Relaxed structures from a DFT study of the gas-phase reaction HfCpCl3 + SiH3OH → Hf(OSiH3)Cl3 + CpH; second reactant: a molecular model of a lone silanol, in its smallest model, surface modeled: silica

They can include metastable forms and fragments. Learned potentials proposed many of the starting structures.

The reactants' complex (5 C, 3 Cl, 9 H, 1 Hf, 1 O and 1 Si atoms, singlet), relaxed in ωB97X-D3(BJ):
20
pbc="F F F"
Hf -0.532 0.351 0.911
C 1.223 2.101 0.909
H 1.294 2.741 1.787
C 1.883 0.859 0.73
H 2.544 0.374 1.447
C 1.488 0.331 -0.527
H 1.799 -0.628 -0.939
C 0.581 1.245 -1.12
H 0.069 1.117 -2.073
C 0.414 2.337 -0.23
H -0.25 3.188 -0.381
Cl 0.192 -1.773 1.811
Cl -0.953 1.22 3.074
Cl -2.672 1.186 0.092
O -1.286 -1.19 -0.625
H -2.094 -0.81 -1.005
Si -0.974 -2.839 -0.874
H -1.55 -3.672 0.197
H -1.658 -3.133 -2.16
H 0.483 -3.005 -1.025
